Relaxed surfaces of GdRb5Ce2S8 (C2/m)

Miller indices refer to the conventional cell with roughly a = 14.8 Å, b = 25.5 Å, c = 8.0 Å, beta = 108.2°. A slab's termination, or an adsorbate's site, needn't be the most stable one. Unless it was free, the lattice is the bulk crystal's, which may come from another functional.

A (261) slab (24 Ce, 12 Gd, 60 Rb and 96 S atoms, net moment 84 μB), relaxed in r2SCAN+rVV10:
192
Lattice="19.9274 0 0 9.1771 22.9969 0 0 0 25.9063" pbc="T T F"
Rb 19.02 0.744 7.872
Rb 9.105 0.734 7.954
S 16.169 2.297 7.996
Rb 13.016 2.676 8.015
Rb 23.634 12.255 7.954
S 22.457 18.678 7.998
S 17.565 20.606 8.031
S 27.584 20.609 8.035
Rb 24.303 21.852 8.049
Rb 21.179 6.563 8.105
S 17.842 7.41 8.084
S 11.217 13.353 8.147
S 20.789 13.687 8.066
Rb 7.695 14.136 8.122
Rb 17.67 14.254 8.117
Rb 25.928 17.95 8.116
S 12.598 18.525 8.066
Rb 14.294 21.63 8.132
S 6.245 2.314 8.182
Rb 3.022 2.64 8.207
S 4.824 5.792 8.216
S 22.998 9.138 8.245
S 12.984 9.646 8.181
Rb 9.712 10.333 8.219
Rb 15.987 17.825 8.231
Rb 11.417 6.656 8.289
Rb 19.558 10.45 8.263
S 14.622 5.939 8.377
S 9.405 17.022 8.402
S 19.314 17.209 8.417
Ce 15.435 8.453 8.541
Ce 11.846 16.006 8.498
Ce 21.799 16.048 8.528
Ce 7.251 4.628 8.579
Gd 17.128 4.622 8.591
Ce 5.485 8.386 8.627
Gd 10.038 19.791 8.625
Ce 20.013 19.86 8.565
S 21.141 22.342 8.647
S 19.824 3.815 8.738
S 9.815 3.869 8.656
S 8.086 7.317 8.687
S 6.564 10.843 8.693
S 16.246 11.148 8.662
Gd 13.669 12.246 8.698
S 14.438 14.91 8.657
S 24.409 15.251 8.653
S 11.216 22.36 8.728
S 12.012 15.823 11.128
Rb 15.842 1.623 11.219
S 12.49 2.46 11.245
S 15.355 8.663 11.176
S 21.969 15.873 11.157
Rb 22.863 18.902 11.243
S 19.893 20.129 11.201
Rb 26.744 20.815 11.221
S 19.304 0.874 11.303
S 17.37 4.372 11.254
S 7.416 4.709 11.263
S 5.643 8.416 11.299
S 13.81 12.308 11.35
S 7.218 13.764 11.296
Rb 12.895 18.883 11.336
S 9.968 20.152 11.287
Rb 16.78 20.808 11.264
Ce 11.004 22.668 11.35
S 9.253 0.963 11.357
Rb 6.004 1.672 11.369
Ce 10.065 3.497 11.393
Ce 19.949 3.519 11.374
Rb 4.167 5.357 11.41
Rb 18.25 7.391 11.384
Rb 22.204 9.325 11.416
Ce 6.417 11.234 11.433
S 23.904 12.25 11.432
Rb 10.451 13.014 11.404
Rb 20.545 13.098 11.398
S 17.096 13.842 11.366
Gd 24.582 14.995 11.379
Gd 20.955 22.694 11.351
Rb 14.109 5.395 11.484
Gd 8.279 7.389 11.51
Rb 12.246 9.315 11.464
Ce 16.475 11.196 11.514
Ce 14.661 15.063 11.518
Rb 8.823 16.816 11.549
S 2.633 2.396 11.612
Rb 18.809 16.856 11.569
S 10.815 6.269 11.66
S 9.02 10.041 11.665
S 19.004 10.395 11.682
S 15.696 17.499 11.681
S 21.046 6.012 11.794
S 25.698 17.555 11.752
S 13.617 21.931 11.757
S 23.617 21.899 11.755
S 9.857 3.796 14.112
S 6.535 10.875 14.149
S 20.087 3.539 14.247
S 16.462 10.906 14.151
S 14.381 15.251 14.155
S 24.384 15.306 14.225
S 21.076 22.41 14.224
S 11.132 22.764 14.242
S 8.342 7.412 14.294
Rb 21.271 15.949 14.338
Rb 18.656 0.493 14.442
Gd 2.696 2.419 14.396
Rb 16.793 4.413 14.423
Rb 11.329 15.989 14.357
Ce 25.419 17.742 14.388
Ce 23.604 21.609 14.392
Rb 8.698 0.483 14.49
Rb 12.653 2.417 14.522
Rb 6.808 4.451 14.496
Ce 10.953 6.289 14.532
Ce 20.838 6.311 14.513
Rb 4.971 8.136 14.537
S 21.649 8.846 14.549
Gd 15.498 17.81 14.528
S 22.983 18.963 14.541
Rb 19.535 19.707 14.509
Rb 9.702 19.791 14.502
S 16.175 20.555 14.474
Ce 13.735 21.571 14.473
S 5.332 1.392 14.607
S 3.559 5.1 14.643
S 11.599 8.935 14.603
Ce 9.148 10.137 14.556
Gd 19.124 10.111 14.555
Rb 23.3 11.997 14.642
S 10.184 12.653 14.62
Rb 7.257 13.922 14.571
S 12.934 19.041 14.61
S 26.269 20.497 14.557
S 15.548 1.146 14.731
S 13.532 5.436 14.653
S 18.412 7.348 14.661
Rb 15.061 8.185 14.688
Rb 13.336 11.99 14.685
S 20.186 12.676 14.705
Rb 17.217 13.904 14.664
S 18.11 16.932 14.749
S 8.14 16.982 14.778
S 2.889 2.491 17.219
S 11.078 5.994 17.168
S 8.936 10.445 17.178
S 25.642 17.896 17.25
Gd 26.411 20.559 17.208
S 23.833 21.657 17.244
S 13.588 21.963 17.213
Ce 5.49 1.422 17.279
Ce 3.724 5.18 17.327
Gd 13.774 5.186 17.315
S 21.087 5.94 17.25
S 18.938 10.463 17.259
Ce 20.067 12.945 17.341
Gd 10.114 13.014 17.282
S 15.671 17.554 17.253
Ce 15.467 1.356 17.365
Ce 8.306 16.799 17.409
Ce 18.28 16.757 17.378
S 16.28 3.87 17.53
S 20.766 15.596 17.489
S 10.747 15.783 17.504
Rb 19.486 3.152 17.617
Rb 20.521 22.355 17.644
S 17.918 0.162 17.725
S 7.904 0.67 17.661
S 6.151 4.016 17.69
Rb 7.953 7.169 17.699
S 4.73 7.494 17.724
Rb 24.092 14.981 17.675
Rb 10.44 22.472 17.687
S 13.06 2.399 17.822
Rb 9.723 3.245 17.801
Rb 5.858 11.175 17.774
S 7.554 14.28 17.84
Rb 14.152 14.855 17.79
Rb 22.409 18.551 17.789
Rb 12.457 18.669 17.784
S 19.29 19.118 17.84
S 8.935 19.452 17.759
Rb 17.886 7.132 17.891
S 14.734 7.511 17.91
Rb 15.776 10.953 17.858
S 12.495 12.196 17.871
S 22.514 12.199 17.875
S 17.622 14.127 17.908
Rb 11.883 9.064 18.035
Rb 21.797 9.074 17.952
Rb 16.446 20.55 17.953

A (20-1) slab (12 Ce, 6 Gd, 30 Rb and 48 S atoms, net moment 42 μB), relaxed in r2SCAN+rVV10 with the first 48 atoms held:
96
Lattice="15.5576 0 0 -5.0735 14.7071 0 0 0 25.9099" pbc="T T F"
S 1.393 1.955 11.143
S 13.862 4.38 11.069
S -0.38 14.533 11.069
S 9.898 7.214 11.154
S 3.591 11.709 11.154
S 9.801 13.749 11.324
Rb 8.18 0.385 11.432
Ce 14.128 1.673 11.434
Rb 4.544 2.977 11.432
Rb 10.717 4.122 11.432
Rb 1.333 5.266 11.432
Ce 7.306 6.57 11.429
Rb -2.303 7.858 11.432
Ce 3.828 9.049 11.429
Rb 9.721 10.377 11.432
Rb 0.401 11.475 11.432
Rb 6.64 12.573 11.432
Ce -3.025 13.901 11.434
S 6.559 9.201 11.539
S 11.536 1.03 11.71
S 4.483 6.289 11.721
S -2.788 11.241 11.71
S 7.572 3.863 11.794
S 1.183 8.417 11.794
S 14.02 1.921 14.116
S -2.756 13.88 14.116
S 7.201 6.482 14.28
S 3.779 8.921 14.28
S 8.496 1.1 14.448
Rb 1.773 2.487 14.393
S -1.731 8.39 14.448
Rb 5.349 0.032 14.504
Gd 11.303 1.267 14.515
Ce 7.866 3.717 14.515
Rb -1.714 5.067 14.504
Gd 4.407 6.183 14.515
Rb 10.529 7.298 14.525
Ce 0.948 8.648 14.515
Gd -2.489 11.098 14.515
Rb 3.466 12.333 14.525
Rb 9.649 13.536 14.515
S 10.545 3.975 14.581
Rb 7.042 9.878 14.637
S 0.319 11.265 14.581
S 5.036 3.444 14.749
S 1.614 5.883 14.749
S 10.352 10.444 14.913
S 6.497 13.192 14.913
Rb 6.743 9.459 7.969
S 4.194 2.322 8.114
S 11.031 4.315 8.086
S 0.827 4.722 8.114
S 9.94 9.593 8.081
S 0.482 11.835 8.086
S 5.827 12.525 8.081
Rb 9.238 12.959 8.058
Rb 10.953 0.962 8.236
Rb 7.663 3.261 8.204
Rb 4.146 5.816 8.238
Rb 0.584 8.308 8.204
Rb -2.663 10.668 8.236
S 13.077 7.155 8.325
S 2.499 14.696 8.325
Ce 13.655 4.573 8.439
Ce -0.131 14.4 8.439
Gd 1.491 2.091 8.509
Gd 10.228 7.064 8.543
Gd 3.342 11.973 8.543
S 14.258 1.808 8.585
S -2.94 14.068 8.585
S 7.486 6.366 8.771
S 3.576 9.153 8.771
S 11.551 1.109 17.28
S 7.533 3.908 17.258
S 4.296 6.026 17.317
S 1.238 8.396 17.258
S -2.719 11.281 17.28
Ce 4.925 3.287 17.404
Ce 1.501 5.727 17.404
Ce 10.191 10.618 17.499
Ce 6.714 13.097 17.499
Rb 14.583 1.905 17.616
S 2.23 3.129 17.642
Rb -2.954 14.407 17.616
S 5.176 0.774 17.731
S -0.957 5.145 17.731
Rb 11.037 4.496 17.788
Rb 7.468 7.116 17.762
Rb 4.291 9.38 17.762
S 7.447 10.446 17.758
Rb 0.651 11.899 17.788
Rb 8.41 0.853 17.918
S 10.463 8.047 17.894
Rb -1.936 8.229 17.918
S 4.195 12.516 17.894
S 9.458 13.268 17.867

A (110) slab (6 Ce, 3 Gd, 15 Rb and 24 S atoms, net moment 21 μB), relaxed in r2SCAN+rVV10 with the first 18 atoms held:
48
Lattice="7.9775 0 0 2.2474 14.4639 0 0 0 28.1269" pbc="T T F"
Ce 3.989 3.721 12.013
Ce 5.119 10.903 12.027
S 2.817 6.138 12.191
S 4.159 13.56 12.423
Rb 7.977 1.727 13.112
Rb 9.076 9.004 13.142
S 6.125 4.25 13.647
S 7.238 11.856 13.684
Gd 3.989 0 14.063
Rb 5.112 7.232 14.063
S 2.987 2.608 14.442
S 4.1 10.214 14.48
Rb 1.149 5.46 14.985
Rb 2.247 12.737 15.015
S 6.065 0.904 15.704
S 7.408 8.326 15.936
Ce 5.106 3.561 16.1
Ce 6.236 10.743 16.113
Rb 3.931 10.864 7.813
S 2.676 7.706 8.095
S 3.045 13.977 8.622
Rb 8.276 9.673 8.834
Rb 6.939 2.177 8.956
S 6.198 12.194 9.791
S 5.221 4.838 9.959
Ce 2.76 0.127 10.115
Rb 8.369 5.763 10.059
Gd 4.093 7.369 10.187
S 1.892 2.633 10.558
S 2.992 10.014 10.831
Rb 9.141 12.791 11.032
S 6.347 8.625 11.2
S 4.981 1.033 11.634
S 5.217 13.399 16.473
S 3.956 5.864 16.903
Rb 1.01 1.692 17.244
S 7.242 4.484 17.346
Rb 2.211 8.665 17.467
S 8.313 11.766 17.569
Gd 6.321 7.039 17.979
Ce 7.428 14.364 18.008
S 4.009 2.249 18.262
S 5.137 9.642 18.292
Rb 3.28 12.25 19.007
Rb 1.94 4.793 19.411
S 7.091 0.2 19.587
S 8.126 7.392 19.775
Rb 7.426 10.306 20.432

A (010) slab (6 Ce, 3 Gd, 15 Rb and 24 S atoms, net moment 23 μB), relaxed in r2SCAN+rVV10 with the first 16 atoms held:
48
Lattice="7.9775 0 0 -3.4826 13.96 0 0 0 26.6739" pbc="T T F"
S -0.711 5.096 12.02
S 5.206 8.864 12.02
S 2.987 1.59 12.286
Ce 5.106 3.502 12.251
Ce -0.611 10.458 12.251
S 1.508 12.37 12.286
Rb 0 0 12.415
Rb 2.247 6.98 12.495
Gd 3.989 0 14.387
S 6.065 1.873 14.387
Rb 1.015 3.43 14.387
S 3.936 4.753 14.387
Rb -1.741 6.98 14.387
S 0.559 9.207 14.387
Rb 3.48 10.53 14.387
S -1.571 12.087 14.387
Rb 5.084 3.605 7.815
S -0.936 6.296 7.797
S 5.431 7.664 7.797
Rb -0.589 10.355 7.815
Rb 0 0 8.102
S 2.776 1.46 8.276
Rb 2.247 6.98 8.309
S 1.719 12.5 8.276
Ce 3.989 0 10.029
Rb 1.178 3.411 10.126
Rb 3.317 10.549 10.126
S 6.139 1.813 10.37
Gd -1.741 6.98 10.362
S -1.644 12.147 10.37
S 4.029 5.239 10.469
S 0.466 8.721 10.469
Rb 2.247 6.98 16.447
Rb 0 0 16.52
S 2.896 1.611 16.495
S 1.599 12.349 16.495
Ce 5.122 3.498 16.595
Ce -0.627 10.462 16.595
S -0.553 5.109 16.746
S 5.047 8.851 16.746
Gd -1.741 6.98 18.152
Ce 3.989 0 18.329
S 4.189 5.288 18.477
S 0.306 8.672 18.477
S 6.04 1.71 18.563
S -1.545 12.25 18.563
Rb 1.203 3.488 18.877
Rb 3.292 10.472 18.877
